Relaxed structures from a DFT study of a free-standing 0.45 nm thick (110) film of Mo (Im-3m); 2 atomic layers

They can include metastable forms, forms that only their symmetry keeps from distorting, and reference structures, such as a clean host or a free molecule. Many lattices were held, and may come from another functional.

A film (2 Mo atoms), relaxed in PBEsol:
2
Lattice="2.7315 0 0 -0.9105 2.5753 0 0 0 17.2" pbc="T T F"
Mo 0.91 1.288 7.614
Mo 0 0 9.586

A film (2 Mo atoms), relaxed in r2SCAN:
2
Lattice="2.7315 0 0 -0.9105 2.5753 0 0 0 17.2" pbc="T T F"
Mo 0.91 1.288 7.593
Mo 0 0 9.607
